Monoclinic Hf2Se3 from first principles

Hf2Se3 was built from Hf2S3 (C2/m; itself a constructed crystal) by replacing S by Se.

Method
The geometry is from r2SCAN (our DFT code, 500 eV cutoff) under symmetry constraints. Values from the hybrid HSE06 (our DFT code) and PBEsol (our DFT code) follow a separate relaxation.

Computing times, on virtual CPUs of a shared AMD EPYC server
Method | k-points | One run
r2SCAN (our DFT code) | 7×7×6 | 1.8 min on 2 CPUs
PBEsol (our DFT code) | 7×7×6 | 2 min on 1 CPU
mBEEF (VASP) | 7×7×6 | not given
r2SCAN+D3(BJ) (our DFT code) | 7×7×6 | 71 s on 2 CPUs
HSE06 (our DFT code) | 7×7×6 | 64 s on 16 CPUs
HSE12 (our DFT code) | 7×7×6 | 86 s on 16 CPUs
One run is the wall time to compute the 10-atom cell from scratch, at fixed geometry with those k-points, plus any analysis of its bands, orbitals and charges, which differs between methods.

A machine-learned potential finds that this structure, once disturbed, distorts and gains at least 6 meV per atom. HSE06 tends to make a metal's bands too wide and its moments too large, so a GGA is often nearer to measurement. The density of states is a broadened average over interpolated bands, and can be 20% or more from the value at the Fermi level itself.

Structure
The crystal is monoclinic (C2/m). Its primitive cell in extended XYZ format, in Å:
10
Lattice="3.2313 -5.5874 0.0045 3.2313 5.5874 0.0045 -2.1547 0 6.2373" pbc="T T T"
Se -0.023 0 4.677
Se 4.331 0 1.57
Se 3.255 -1.895 4.6
Se 1.053 1.895 1.647
Se 1.053 -1.895 1.647
Se 3.255 1.895 4.6
Hf 0 0 0
Hf 2.154 0 3.123
Hf 3.231 -1.942 0.005
Hf 3.231 1.942 0.005

Properties
Formation energy (eV/atom): r2SCAN gives −1.428, HSE06 gives −1.400, PBEsol gives −1.295
Volume per atom (Å³): r2SCAN gives 22.53, HSE06 gives 22.34, PBEsol gives 21.61
Bulk modulus (GPa): r2SCAN gives 75, PBEsol gives 76
Density of states at E_F (states/eV per atom): r2SCAN gives 0.43, HSE06 gives 0.36, PBEsol gives 0.42
Shear modulus (GPa): r2SCAN gives 45, PBEsol gives 46
Debye temperature from elasticity (K): r2SCAN gives 266, PBEsol gives 267

It has no band gap in r2SCAN, and the states at the Fermi level are mainly Hf d. It has none in HSE06 or HSE12 either. The machine-learned potential SevenNet-0 disagrees on the shear modulus, giving 27 GPa.

Stability
At 0 K, PBEsol finds no imaginary vibration at the zone centre, though the machine-learned potential SevenNet-0 finds a vibration that is very soft or unstable.